Relaxed structures from a DFT study of Bi on Sn's site in free-standing monolayer 1T-SnSe2

They can include metastable forms and reference structures, such as a clean host or a free molecule. Learned potentials proposed many of the starting structures, and made any amorphous part.

A slab (BiSe72Sn35, charge +2, net moment 1 μB), relaxed in r2SCAN+rVV10:
108
Lattice="22.8928 0 0 -11.4464 19.8258 0 0 0 19" pbc="T T F"
Se 21.129 0.354 7.545
Se 10.876 18.124 7.546
Se 7.355 17.464 7.724
Se 17.176 1.106 7.767
Se 15.284 4.413 7.845
Se 11.464 11.03 7.844
Se 9.546 14.322 7.765
Se 13.326 1.104 7.853
Se 11.432 4.403 7.894
Se 9.529 7.699 7.895
Se 13.362 7.715 7.869
Se 17.202 7.707 7.906
Se 3.777 10.96 7.932
Se 7.618 10.989 7.854
Se 15.276 11.042 7.904
Se 5.638 14.248 7.851
Se 1.871 14.296 7.925
Se -0.066 17.616 7.928
Se 3.711 17.584 7.85
Se 9.503 1.102 7.969
Se 7.599 4.388 8.006
Se 19.227 4.374 8.015
Se 1.891 7.647 8.04
Se -1.865 7.676 8.035
Se 5.705 7.679 7.972
Se -3.799 11.022 7.959
Se -0.009 10.991 7.978
Se -1.931 14.32 7.975
Se -5.731 14.372 8.031
Se 13.403 14.465 8.014
Se -3.879 17.639 8.034
Se 5.685 1.098 8.133
Se 3.793 4.375 8.135
Se 2.025 1.17 8.232
Se -0.014 4.298 8.209
Se -7.733 17.663 8.207
Sn 9.371 16.524 9.246
Sn 7.548 19.677 9.248
Sn 13.366 3.309 9.434
Sn 17.185 3.293 9.397
Sn 15.262 6.606 9.448
Sn 9.549 9.921 9.434
Sn 13.352 9.914 9.448
Sn 7.599 13.193 9.384
Sn 11.445 13.236 9.395
Sn 5.598 16.45 9.43
Sn 3.778 19.81 9.384
Sn 11.445 0.003 9.495
Sn 9.561 3.315 9.535
Sn 7.652 6.623 9.537
Sn 11.456 6.614 9.457
Sn -5.722 9.913 9.495
Sn 5.726 9.911 9.498
Sn -7.604 13.173 9.548
Sn -0.011 13.21 9.539
Sn 3.781 13.177 9.49
Sn 1.855 16.512 9.488
Sn 7.666 0.012 9.631
Sn 3.844 6.633 9.635
Sn -3.841 6.653 9.551
Sn -1.909 9.924 9.571
Sn 1.906 9.911 9.564
Sn -3.806 13.209 9.568
Sn -1.91 16.521 9.559
Sn 5.762 3.327 9.687
Sn 0.025 6.656 9.683
Sn -5.67 16.518 9.678
Sn 3.885 0.028 9.836
Sn 1.968 3.35 9.838
Bi 0.057 0.033 9.896
Sn -1.886 3.543 9.907
Sn -9.319 16.42 9.909
Se 19.133 2.03 10.925
Se 7.619 15.405 10.949
Se 11.326 15.553 10.923
Se 5.701 18.722 10.95
Se 15.309 2.178 10.974
Se 13.375 5.502 11.025
Se 17.165 5.461 11.044
Se 11.452 8.833 11.025
Se 15.252 8.806 11.039
Se 5.742 12.13 11.042
Se 13.313 12.135 11.042
Se 9.542 12.17 10.973
Se 9.229 18.544 11.046
Se 1.927 18.733 11.04
Se 11.503 2.208 11.064
Se 9.58 5.53 11.09
Se -3.847 8.832 11.123
Se 3.842 8.857 11.146
Se 7.665 8.858 11.066
Se -5.721 12.078 11.121
Se -1.906 12.117 11.144
Se 1.909 12.124 11.116
Se 0.007 15.417 11.114
Se 3.787 15.404 11.062
Se -1.856 18.724 11.142
Se 7.701 2.219 11.198
Se 5.774 5.559 11.2
Se 0.004 8.864 11.192
Se -3.767 15.397 11.187
Se 1.93 5.591 11.292
Se -1.959 5.676 11.33
Se -7.506 15.29 11.328
Se -5.639 18.701 11.288
Se 3.893 2.247 11.376
Se -0.007 2.356 11.455
Se -9.408 18.641 11.454

A slab (BiSe72Sn35, net moment 1 μB), relaxed in r2SCAN+rVV10:
108
Lattice="22.8928 0 0 -11.4464 19.8258 0 0 0 19" pbc="T T F"
Se 5.743 1.105 7.928
Se 9.545 1.106 7.931
Se 13.347 1.107 7.931
Se 17.15 1.106 7.927
Se 2.013 1.159 7.877
Se 20.879 1.16 7.879
Se 0 4.412 7.916
Se 3.83 4.42 7.925
Se 7.637 4.408 7.936
Se 11.446 4.408 7.94
Se 15.255 4.409 7.936
Se 19.063 4.418 7.925
Se -1.91 7.712 7.915
Se 1.91 7.713 7.915
Se 5.731 7.714 7.928
Se 9.541 7.709 7.939
Se 13.351 7.709 7.94
Se 17.161 7.713 7.928
Se -3.819 11.013 7.915
Se 0 11.013 7.909
Se 3.819 11.013 7.915
Se 7.633 11.007 7.929
Se 11.447 11.008 7.937
Se 15.26 11.007 7.93
Se -5.723 14.316 7.918
Se -1.909 14.32 7.91
Se 1.909 14.32 7.911
Se 5.723 14.316 7.918
Se 9.535 14.301 7.929
Se 13.358 14.301 7.929
Se 11.447 17.502 7.882
Se -7.626 17.619 7.924
Se -3.811 17.624 7.918
Se 0.001 17.627 7.918
Se 3.813 17.624 7.919
Se 7.626 17.619 7.922
Sn 3.844 0.001 9.502
Sn 7.643 0 9.504
Sn 11.446 0 9.505
Sn 15.25 0.001 9.504
Sn 19.049 0.001 9.501
Sn -1.922 3.327 9.497
Sn 1.921 3.328 9.495
Sn 5.73 3.308 9.51
Sn 9.541 3.305 9.516
Sn 13.351 3.306 9.516
Sn 17.162 3.309 9.51
Sn -3.822 6.619 9.5
Sn 0 6.615 9.49
Sn 3.821 6.62 9.501
Sn 7.632 6.61 9.514
Sn 11.446 6.609 9.52
Sn 15.259 6.61 9.515
Sn -5.723 9.913 9.502
Sn -1.908 9.914 9.487
Sn 1.908 9.915 9.488
Sn 5.723 9.913 9.502
Sn 9.538 9.91 9.515
Sn 13.354 9.91 9.516
Sn -7.624 13.206 9.504
Sn -3.813 13.216 9.489
Sn 0 13.217 9.483
Sn 3.814 13.216 9.49
Sn 7.625 13.206 9.504
Sn 11.446 13.209 9.513
Sn -9.524 16.494 9.505
Sn -5.716 16.52 9.494
Sn -1.905 16.521 9.49
Sn 1.906 16.521 9.491
Sn 5.716 16.518 9.494
Sn 9.52 16.497 9.503
Bi -11.445 19.823 9.499
Se 3.819 2.206 11.079
Se 7.634 2.203 11.088
Se 11.446 2.199 11.09
Se 15.259 2.204 11.088
Se 19.073 2.207 11.08
Se 0.002 2.328 11.118
Se -1.912 5.524 11.073
Se 1.912 5.524 11.073
Se 5.724 5.51 11.086
Se 9.537 5.507 11.094
Se 13.354 5.508 11.094
Se 17.169 5.51 11.086
Se -3.813 8.819 11.074
Se 0 8.815 11.065
Se 3.813 8.82 11.075
Se 7.626 8.814 11.088
Se 11.446 8.813 11.094
Se 15.266 8.814 11.089
Se -5.714 12.113 11.076
Se -1.905 12.116 11.063
Se 1.905 12.117 11.063
Se 5.714 12.112 11.076
Se 9.536 12.112 11.089
Se 13.357 12.113 11.088
Se -7.617 15.406 11.079
Se -3.811 15.417 11.068
Se 0 15.417 11.065
Se 3.811 15.417 11.069
Se 7.616 15.405 11.079
Se 11.445 15.415 11.083
Se -9.432 18.664 11.123
Se -5.705 18.72 11.078
Se -1.902 18.718 11.077
Se 1.902 18.719 11.078
Se 5.706 18.72 11.077
Se 9.431 18.663 11.123

A slab (BiSe72Sn35, charge +1), relaxed in r2SCAN+rVV10:
108
Lattice="22.8928 0 0 -11.4464 19.8258 0 0 0 19" pbc="T T F"
Se 1.956 1.13 7.892
Se 5.728 1.106 7.911
Se 9.54 1.103 7.916
Se 13.352 1.103 7.917
Se 17.162 1.107 7.911
Se 20.934 1.131 7.892
Se 0 4.4 7.928
Se 3.821 4.407 7.911
Se 7.633 4.407 7.913
Se 11.446 4.407 7.913
Se 15.259 4.408 7.913
Se 19.069 4.408 7.911
Se -1.909 7.705 7.925
Se 1.909 7.704 7.926
Se 5.725 7.711 7.917
Se 9.54 7.71 7.913
Se 13.353 7.71 7.913
Se 17.167 7.711 7.917
Se -3.816 11.014 7.923
Se 0 11.012 7.925
Se 3.816 11.014 7.924
Se 7.63 11.013 7.917
Se 11.446 11.012 7.914
Se 15.261 11.013 7.917
Se -5.728 14.321 7.925
Se -1.909 14.319 7.924
Se 1.91 14.319 7.925
Se 5.729 14.321 7.926
Se 9.54 14.312 7.912
Se 13.351 14.313 7.911
Se -7.636 17.626 7.93
Se -3.818 17.626 7.924
Se 0.001 17.623 7.922
Se 3.82 17.627 7.925
Se 7.637 17.627 7.93
Se 11.448 17.566 7.892
Sn 3.865 0 9.501
Sn 7.648 0 9.497
Sn 11.446 0 9.497
Sn 15.245 0.001 9.498
Sn 19.027 0.002 9.5
Sn -1.933 3.347 9.498
Sn 1.932 3.348 9.5
Sn 5.737 3.313 9.491
Sn 9.544 3.307 9.491
Sn 13.348 3.307 9.492
Sn 17.154 3.313 9.492
Sn -3.824 6.623 9.498
Sn 0 6.625 9.506
Sn 3.824 6.623 9.498
Sn 7.636 6.612 9.491
Sn 11.446 6.609 9.491
Sn 15.256 6.612 9.492
Sn -5.723 9.913 9.498
Sn -1.908 9.919 9.504
Sn 1.908 9.919 9.504
Sn 5.723 9.913 9.499
Sn 9.538 9.907 9.492
Sn 13.354 9.907 9.492
Sn -7.622 13.202 9.498
Sn -3.81 13.214 9.503
Sn 0 13.217 9.504
Sn 3.81 13.214 9.504
Sn 7.622 13.202 9.499
Sn 11.446 13.201 9.492
Sn -9.512 16.477 9.501
Sn -5.707 16.514 9.505
Sn -1.902 16.519 9.502
Sn 1.902 16.519 9.503
Sn 5.707 16.513 9.507
Sn 9.511 16.477 9.501
Bi -11.446 19.822 9.499
Se 3.811 2.201 11.07
Se 7.628 2.199 11.07
Se 11.446 2.202 11.073
Se 15.265 2.2 11.071
Se 19.082 2.2 11.07
Se 0 2.26 11.104
Se -1.906 5.514 11.086
Se 1.906 5.514 11.086
Se 5.718 5.506 11.071
Se 9.536 5.506 11.071
Se 13.355 5.507 11.071
Se 17.174 5.506 11.071
Se -3.815 8.813 11.079
Se -0.001 8.815 11.083
Se 3.815 8.813 11.08
Se 7.63 8.812 11.073
Se 11.446 8.814 11.071
Se 15.262 8.812 11.073
Se -5.721 12.114 11.079
Se -1.906 12.117 11.083
Se 1.906 12.116 11.083
Se 5.721 12.115 11.08
Se 9.537 12.121 11.072
Se 13.356 12.122 11.071
Se -7.622 15.416 11.087
Se -3.812 15.418 11.083
Se 0 15.419 11.082
Se 3.812 15.418 11.084
Se 7.622 15.417 11.087
Se 11.446 15.427 11.07
Se -9.487 18.696 11.108
Se -5.716 18.719 11.086
Se -1.906 18.723 11.078
Se 1.906 18.723 11.079
Se 5.717 18.72 11.085
Se 9.488 18.696 11.106

A slab (BiSe72Sn35, charge +1), relaxed in r2SCAN+rVV10:
108
Lattice="22.8928 0 0 -11.4464 19.8258 0 0 0 19" pbc="T T F"
Se -9.733 17.52 7.528
Se -7.415 17.881 7.704
Se 20.771 1.187 7.84
Se 2.123 1.306 7.82
Se 9.576 1.135 8.022
Se 13.351 1.116 8.041
Se 17.127 1.079 8.024
Se 5.834 1.215 7.978
Se 0.009 4.456 7.956
Se 3.89 4.518 8.021
Se 19.038 4.451 8.001
Se -1.921 7.734 8.05
Se -3.843 17.625 7.981
Se -0.01 17.624 8.016
Se 3.803 17.6 8.048
Se 11.457 4.439 8.098
Se 15.248 4.423 8.069
Se 7.674 4.473 8.08
Se 1.924 7.745 8.066
Se 17.15 7.721 8.101
Se 5.764 7.769 8.122
Se -3.844 11.008 8.102
Se -0.006 11.018 8.08
Se 3.832 11.026 8.128
Se -5.77 14.288 8.119
Se -1.928 14.308 8.059
Se 1.912 14.303 8.08
Se 7.667 17.526 8.146
Se 9.553 7.745 8.164
Se 13.346 7.737 8.162
Se 11.427 11.023 8.241
Se 15.249 10.989 8.184
Se 7.666 11.057 8.198
Se 5.748 14.306 8.182
Se 13.333 14.188 8.304
Se 9.596 14.42 8.329
Bi -11.357 19.82 9.264
Sn 3.896 0.12 9.491
Sn 20.974 3.306 9.482
Sn 1.947 3.366 9.506
Sn 7.672 0.039 9.562
Sn 11.454 0.014 9.603
Sn 15.244 0.01 9.618
Sn 19.071 0.013 9.57
Sn 17.169 3.298 9.604
Sn 5.764 3.363 9.621
Sn -0.003 6.612 9.596
Sn 19.078 6.597 9.634
Sn -0.011 13.213 9.648
Sn -5.644 16.498 9.631
Sn -1.9 16.526 9.594
Sn 1.874 16.522 9.621
Sn 9.556 3.323 9.655
Sn 13.36 3.306 9.653
Sn 3.828 6.639 9.657
Sn 7.646 6.625 9.713
Sn 11.455 6.605 9.728
Sn 15.269 6.595 9.694
Sn -1.908 9.902 9.655
Sn 1.895 9.912 9.67
Sn 5.711 9.911 9.732
Sn 17.179 9.876 9.716
Sn -3.806 13.197 9.664
Sn 3.783 13.209 9.71
Sn 5.627 16.532 9.694
Sn 9.537 9.889 9.793
Sn 13.36 9.887 9.798
Sn 15.285 13.133 9.786
Sn 7.581 13.175 9.818
Sn 11.439 13.141 9.882
Sn 13.313 16.383 9.931
Sn 9.247 16.429 10.033
Se 0.014 2.13 10.997
Se 3.828 2.224 11.133
Se 19.11 2.203 11.138
Se -9.345 18.739 11.099
Se -5.702 18.755 11.088
Se 7.643 2.206 11.199
Se 11.451 2.19 11.217
Se 15.277 2.201 11.207
Se -1.882 5.447 11.151
Se 1.892 5.475 11.171
Se 17.191 5.474 11.224
Se -0.008 8.788 11.224
Se -1.909 12.112 11.238
Se -3.802 15.433 11.216
Se -0.03 15.432 11.203
Se -1.912 18.725 11.156
Se 1.894 18.726 11.189
Se 5.718 18.746 11.199
Se 9.51 18.723 11.188
Se 5.724 5.515 11.251
Se 9.545 5.497 11.281
Se 13.37 5.485 11.27
Se -3.79 8.779 11.25
Se 3.786 8.799 11.271
Se 7.613 8.809 11.329
Se 15.292 8.779 11.319
Se -5.675 12.099 11.308
Se 1.871 12.112 11.259
Se 5.66 12.086 11.339
Se 3.743 15.433 11.26
Se -7.563 15.455 11.267
Se 11.451 8.79 11.357
Se 9.499 12.109 11.412
Se 13.378 12.078 11.431
Se 11.398 15.47 11.42
Se 7.432 15.342 11.472

A slab (BiSe72Sn35, charge +1), relaxed in r2SCAN+rVV10:
108
Lattice="22.8928 0 0 -11.4464 19.8258 0 0 0 19" pbc="T T F"
Se 21.089 0.33 7.571
Se 10.83 18.098 7.571
Se 7.336 17.452 7.827
Se 13.343 1.096 7.919
Se 17.19 1.082 7.853
Se 11.445 4.404 7.939
Se 15.287 4.402 7.89
Se 9.537 7.71 7.939
Se 13.363 7.715 7.904
Se 17.196 7.702 7.918
Se 7.622 11.008 7.919
Se 11.456 11.038 7.892
Se 15.268 11.042 7.921
Se 5.626 14.25 7.929
Se 9.533 14.345 7.855
Se 3.708 17.572 7.929
Se 9.535 1.105 7.999
Se 7.624 4.401 8.019
Se 19.216 4.353 8.03
Se -1.873 7.684 8.025
Se 1.898 7.67 8.027
Se 5.726 7.705 7.996
Se -3.802 11.023 7.967
Se -0.008 10.997 7.998
Se 3.782 10.97 7.973
Se -1.927 14.32 8.001
Se 1.867 14.295 7.984
Se -5.729 14.362 8.03
Se 13.379 14.463 8.034
Se -3.855 17.634 8.032
Se -0.056 17.616 7.976
Se 5.73 1.097 8.107
Se 3.816 4.412 8.104
Se 2.056 1.186 8.159
Se -0.029 4.316 8.166
Se -7.723 17.641 8.17
Sn 17.191 3.279 9.448
Sn 9.358 16.545 9.369
Sn 7.562 19.657 9.368
Sn 11.447 0.002 9.548
Sn 13.372 3.307 9.488
Sn -3.833 6.642 9.549
Sn 11.462 6.617 9.5
Sn 15.267 6.602 9.477
Sn -5.721 9.913 9.503
Sn 5.726 9.911 9.546
Sn 9.55 9.927 9.489
Sn 13.352 9.92 9.479
Sn 3.779 13.174 9.549
Sn 7.592 13.2 9.468
Sn 11.436 13.247 9.451
Sn 5.596 16.447 9.526
Sn 3.781 19.8 9.467
Sn 7.665 0.019 9.63
Sn 9.564 3.317 9.568
Sn 0.033 6.646 9.649
Sn 3.85 6.628 9.625
Sn 7.655 6.623 9.567
Sn -1.91 9.918 9.573
Sn 1.907 9.906 9.579
Sn -7.61 13.185 9.554
Sn -3.811 13.212 9.575
Sn -0.016 13.208 9.573
Sn -1.914 16.524 9.583
Sn 1.853 16.511 9.55
Sn 5.762 3.326 9.663
Sn -5.674 16.531 9.654
Sn 3.87 0.044 9.757
Sn 1.973 3.329 9.754
Bi 0.053 0.031 9.88
Sn -1.867 3.531 9.903
Sn -9.321 16.442 9.907
Se 19.142 2.061 10.979
Se 15.302 2.195 11.037
Se 9.551 12.154 11.039
Se 7.606 15.364 11.036
Se 11.355 15.547 10.982
Se 5.663 18.731 11.035
Se 11.497 2.215 11.11
Se 9.587 5.535 11.121
Se 13.383 5.51 11.064
Se 17.175 5.474 11.065
Se -3.847 8.828 11.121
Se 7.666 8.848 11.109
Se 11.463 8.834 11.065
Se 15.261 8.81 11.057
Se -5.723 12.078 11.124
Se 5.724 12.104 11.105
Se 13.328 12.136 11.069
Se 3.768 15.392 11.136
Se 9.229 18.546 11.13
Se 1.899 18.731 11.106
Se 7.693 2.231 11.202
Se 5.778 5.547 11.2
Se 1.932 5.568 11.245
Se 0.001 8.846 11.185
Se 3.832 8.834 11.162
Se -1.918 12.108 11.156
Se 1.896 12.107 11.153
Se -3.784 15.402 11.189
Se -0.013 15.413 11.155
Se -5.659 18.715 11.25
Se -1.879 18.727 11.165
Se 3.895 2.249 11.324
Se -1.947 5.68 11.309
Se -7.501 15.299 11.314
Se 0.022 2.401 11.427
Se -9.358 18.645 11.429

A slab (BiSe72Sn35, charge +2, net moment 1 μB), relaxed in HSE06:
108
Lattice="22.9362 0 0 -11.4681 19.8634 0 0 0 19" pbc="T T F"
Se 21.156 0.332 7.552
Se 10.869 18.155 7.552
Se 7.357 17.49 7.735
Se 17.197 1.114 7.791
Se 9.564 14.335 7.79
Se 13.35 1.106 7.897
Se 11.453 4.411 7.931
Se 15.309 4.426 7.879
Se 9.547 7.714 7.931
Se 13.387 7.729 7.905
Se 17.231 7.729 7.942
Se 7.633 11.009 7.897
Se 11.487 11.045 7.879
Se 15.309 11.059 7.943
Se 5.65 14.272 7.894
Se 3.716 17.62 7.894
Se 9.522 1.102 8.012
Se 7.614 4.396 8.039
Se 19.255 4.405 8.048
Se 5.715 7.696 8.011
Se -3.805 11.045 8.005
Se -0.007 11.016 8.027
Se 3.787 10.984 7.98
Se -1.931 14.349 8.027
Se 1.876 14.325 7.979
Se 13.443 14.474 8.048
Se -0.063 17.651 7.98
Se -1.869 7.696 8.077
Se 1.895 7.668 8.08
Se -5.738 14.396 8.078
Se -3.88 17.671 8.08
Se 5.69 1.093 8.166
Se -0.024 4.313 8.243
Se 3.792 4.381 8.165
Se -7.745 17.686 8.244
Se 1.999 1.154 8.26
Sn 9.378 16.549 9.231
Sn 7.553 19.71 9.234
Sn 17.216 3.308 9.408
Sn 7.613 13.217 9.412
Sn 11.474 13.256 9.409
Sn 3.784 19.848 9.412
Sn 11.468 0.004 9.531
Sn 13.391 3.318 9.458
Sn 11.477 6.627 9.479
Sn 15.29 6.621 9.471
Sn -5.732 9.933 9.522
Sn 5.737 9.93 9.53
Sn 9.569 9.938 9.458
Sn 13.379 9.931 9.471
Sn 3.792 13.204 9.526
Sn 1.863 16.545 9.525
Sn 5.61 16.482 9.452
Sn 9.579 3.322 9.558
Sn 7.667 6.635 9.557
Sn -3.854 6.675 9.571
Sn -1.911 9.948 9.601
Sn 1.913 9.935 9.596
Sn -7.614 13.189 9.572
Sn -3.808 13.234 9.601
Sn -0.006 13.238 9.576
Sn -1.908 16.553 9.597
Sn 7.681 0.012 9.656
Sn 5.772 3.332 9.698
Sn 3.851 6.646 9.655
Sn 0.025 6.68 9.708
Sn -5.671 16.545 9.708
Bi 0.057 0.034 9.907
Sn 3.896 0.023 9.852
Sn 1.968 3.362 9.852
Sn -1.893 3.573 9.928
Sn -9.321 16.437 9.93
Se 19.188 2.031 10.903
Se 7.648 15.447 10.949
Se 11.352 15.6 10.902
Se 5.731 18.764 10.949
Se 15.347 2.188 10.979
Se 13.402 5.515 11.033
Se 17.201 5.475 11.05
Se 15.282 8.823 11.049
Se 11.476 8.85 11.033
Se 9.568 12.198 10.978
Se 9.256 18.583 11.03
Se 11.523 2.217 11.076
Se 9.598 5.542 11.096
Se -3.853 8.85 11.136
Se 7.682 8.871 11.076
Se -5.73 12.102 11.136
Se 1.918 12.148 11.139
Se 5.757 12.154 11.06
Se 13.342 12.159 11.05
Se 0.012 15.449 11.139
Se 3.805 15.439 11.081
Se 1.935 18.772 11.06
Se 7.708 2.224 11.203
Se 5.78 5.563 11.202
Se 0.006 8.885 11.208
Se 3.849 8.869 11.16
Se -1.906 12.141 11.165
Se -3.771 15.426 11.209
Se -1.864 18.762 11.161
Se 1.929 5.6 11.297
Se -1.958 5.697 11.346
Se -7.513 15.319 11.347
Se -5.654 18.733 11.298
Se 3.891 2.247 11.369
Se -0.003 2.349 11.448
Se -9.436 18.686 11.448

A slab (BiSe72Sn35, charge +1), relaxed in HSE06:
108
Lattice="22.9362 0 0 -11.4681 19.8634 0 0 0 19" pbc="T T F"
Se -9.669 17.535 7.529
Se -7.379 17.947 7.726
Se 2.149 1.314 7.836
Se 20.796 1.195 7.861
Se 5.864 1.225 8.027
Se 0.006 4.462 7.98
Se 3.91 4.528 8.05
Se 19.059 4.462 8.047
Se -3.823 17.665 8.03
Se 9.604 1.138 8.094
Se 13.375 1.12 8.118
Se 17.147 1.084 8.08
Se 15.272 4.427 8.142
Se 7.703 4.479 8.135
Se -1.932 7.745 8.089
Se 1.925 7.757 8.092
Se -3.852 11.024 8.142
Se -0.01 11.039 8.117
Se -5.773 14.321 8.145
Se -1.928 14.339 8.105
Se 1.909 14.333 8.124
Se 3.794 17.639 8.099
Se -0.005 17.663 8.079
Se 11.484 4.441 8.172
Se 9.577 7.748 8.21
Se 13.372 7.74 8.22
Se 17.177 7.728 8.154
Se 5.781 7.779 8.154
Se 3.835 11.045 8.157
Se 15.279 10.993 8.214
Se 7.678 11.069 8.224
Se 5.748 14.333 8.213
Se 7.649 17.557 8.165
Se 11.445 11.024 8.269
Se 13.345 14.189 8.311
Se 9.596 14.441 8.341
Bi 0.106 0.009 9.252
Sn 3.913 0.126 9.514
Sn 21.006 3.309 9.49
Sn 1.959 3.377 9.506
Sn 7.694 0.044 9.611
Sn 19.107 0.009 9.585
Sn -0.004 6.622 9.608
Sn -5.631 16.533 9.643
Sn -1.895 16.558 9.635
Sn 11.48 0.013 9.667
Sn 15.273 0.008 9.672
Sn 9.578 3.33 9.715
Sn 13.387 3.312 9.721
Sn 17.201 3.301 9.654
Sn 5.784 3.373 9.653
Sn 7.665 6.638 9.744
Sn 15.299 6.605 9.746
Sn 19.112 6.607 9.668
Sn 3.837 6.652 9.668
Sn -1.911 9.918 9.68
Sn 1.898 9.927 9.684
Sn 5.721 9.927 9.743
Sn 17.211 9.892 9.745
Sn -3.813 13.22 9.684
Sn -0.012 13.234 9.677
Sn 3.786 13.23 9.728
Sn 1.876 16.552 9.663
Sn 5.625 16.563 9.712
Sn 11.478 6.616 9.779
Sn 9.556 9.903 9.811
Sn 13.384 9.902 9.825
Sn 7.59 13.193 9.823
Sn 15.307 13.153 9.778
Sn 11.461 13.161 9.878
Sn 13.349 16.423 9.918
Sn 9.241 16.449 10.026
Se 0.02 2.123 10.977
Se 3.834 2.236 11.137
Se 19.156 2.198 11.15
Se -9.362 18.784 11.087
Se -5.709 18.785 11.101
Se 7.656 2.214 11.234
Se -1.879 5.449 11.154
Se 1.897 5.48 11.165
Se -0.005 8.798 11.227
Se -1.914 12.13 11.249
Se -7.579 15.492 11.237
Se -3.808 15.456 11.23
Se -0.027 15.452 11.228
Se 9.534 18.739 11.16
Se -1.915 18.756 11.194
Se 1.902 18.754 11.229
Se 5.735 18.77 11.215
Se 11.474 2.195 11.268
Se 15.313 2.201 11.252
Se 5.732 5.531 11.261
Se 9.561 5.514 11.315
Se 13.397 5.5 11.315
Se 17.231 5.484 11.257
Se -3.795 8.797 11.265
Se 3.793 8.811 11.269
Se 7.626 8.832 11.335
Se 15.32 8.803 11.34
Se -5.697 12.132 11.307
Se 1.877 12.126 11.266
Se 5.671 12.103 11.337
Se 3.754 15.452 11.275
Se 11.471 8.814 11.376
Se 9.52 12.14 11.402
Se 13.404 12.106 11.424
Se 11.427 15.51 11.382
Se 7.445 15.358 11.471

A slab (BiSe72Sn35, charge +1), relaxed in HSE06:
108
Lattice="22.9362 0 0 -11.4681 19.8634 0 0 0 19" pbc="T T F"
Se 21.111 0.306 7.573
Se 10.823 18.129 7.574
Se 7.344 17.482 7.836
Se 13.374 1.104 7.936
Se 17.229 1.092 7.881
Se 15.325 4.418 7.924
Se 13.398 7.735 7.937
Se 7.643 11.031 7.935
Se 11.489 11.063 7.924
Se 5.641 14.276 7.938
Se 9.56 14.375 7.881
Se 3.715 17.611 7.938
Se 9.554 1.11 8.014
Se 7.64 4.411 8.036
Se 11.474 4.416 7.957
Se 5.738 7.719 8.014
Se 9.562 7.728 7.957
Se 17.233 7.724 7.964
Se -3.808 11.044 8.006
Se -0.01 11.017 8.02
Se 3.791 10.988 7.984
Se 15.306 11.063 7.964
Se -1.932 14.347 8.02
Se 1.871 14.323 7.99
Se -0.057 17.653 7.984
Se 5.742 1.099 8.133
Se 3.823 4.423 8.133
Se 19.254 4.386 8.083
Se -1.877 7.7 8.071
Se 1.901 7.684 8.054
Se -5.738 14.388 8.07
Se 13.425 14.482 8.082
Se -3.863 17.668 8.054
Se 2.069 1.195 8.185
Se -0.038 4.332 8.212
Se -7.735 17.665 8.212
Sn 9.365 16.579 9.371
Sn 7.573 19.685 9.371
Sn 11.471 0.005 9.545
Sn 13.403 3.317 9.495
Sn 17.231 3.292 9.471
Sn 11.487 6.632 9.506
Sn 15.3 6.619 9.503
Sn -5.728 9.935 9.534
Sn 5.74 9.931 9.544
Sn 9.573 9.949 9.495
Sn 13.382 9.941 9.502
Sn 3.789 13.2 9.539
Sn 7.608 13.225 9.47
Sn 11.466 13.276 9.471
Sn 1.858 16.545 9.539
Sn 5.605 16.478 9.523
Sn 3.789 19.84 9.47
Sn 7.683 0.022 9.636
Sn 9.587 3.326 9.568
Sn 3.86 6.643 9.636
Sn 7.674 6.639 9.568
Sn -3.841 6.664 9.585
Sn -1.909 9.942 9.594
Sn 1.915 9.928 9.582
Sn -7.618 13.205 9.585
Sn -3.812 13.239 9.594
Sn -0.01 13.236 9.571
Sn -1.913 16.558 9.582
Sn 5.777 3.335 9.672
Sn 0.039 6.667 9.675
Sn -5.675 16.564 9.675
Sn 3.879 0.046 9.775
Sn 1.979 3.337 9.775
Bi 0.05 0.03 9.865
Sn -1.867 3.562 9.952
Sn -9.317 16.465 9.951
Se 19.19 2.064 10.976
Se 15.334 2.199 11.033
Se 9.571 12.18 11.032
Se 7.616 15.39 11.024
Se 11.382 15.588 10.975
Se 5.668 18.764 11.024
Se 11.521 2.22 11.096
Se 9.607 5.546 11.109
Se 13.407 5.52 11.063
Se 17.208 5.488 11.082
Se 15.292 8.829 11.07
Se -3.846 8.854 11.139
Se 7.683 8.867 11.096
Se 11.484 8.851 11.062
Se -5.723 12.106 11.139
Se 1.907 12.137 11.136
Se 5.734 12.126 11.088
Se 13.357 12.159 11.081
Se -0.004 15.447 11.136
Se 3.776 15.422 11.114
Se 9.238 18.575 11.118
Se 1.901 18.766 11.088
Se 7.714 2.238 11.192
Se 1.942 5.581 11.249
Se 5.795 5.562 11.192
Se 0.012 8.874 11.189
Se 3.843 8.854 11.151
Se -1.909 12.14 11.156
Se -3.778 15.437 11.189
Se -5.664 18.755 11.249
Se -1.879 18.765 11.152
Se 3.91 2.258 11.324
Se -1.943 5.711 11.339
Se -7.494 15.326 11.339
Se 0.03 2.394 11.427
Se -9.382 18.692 11.426
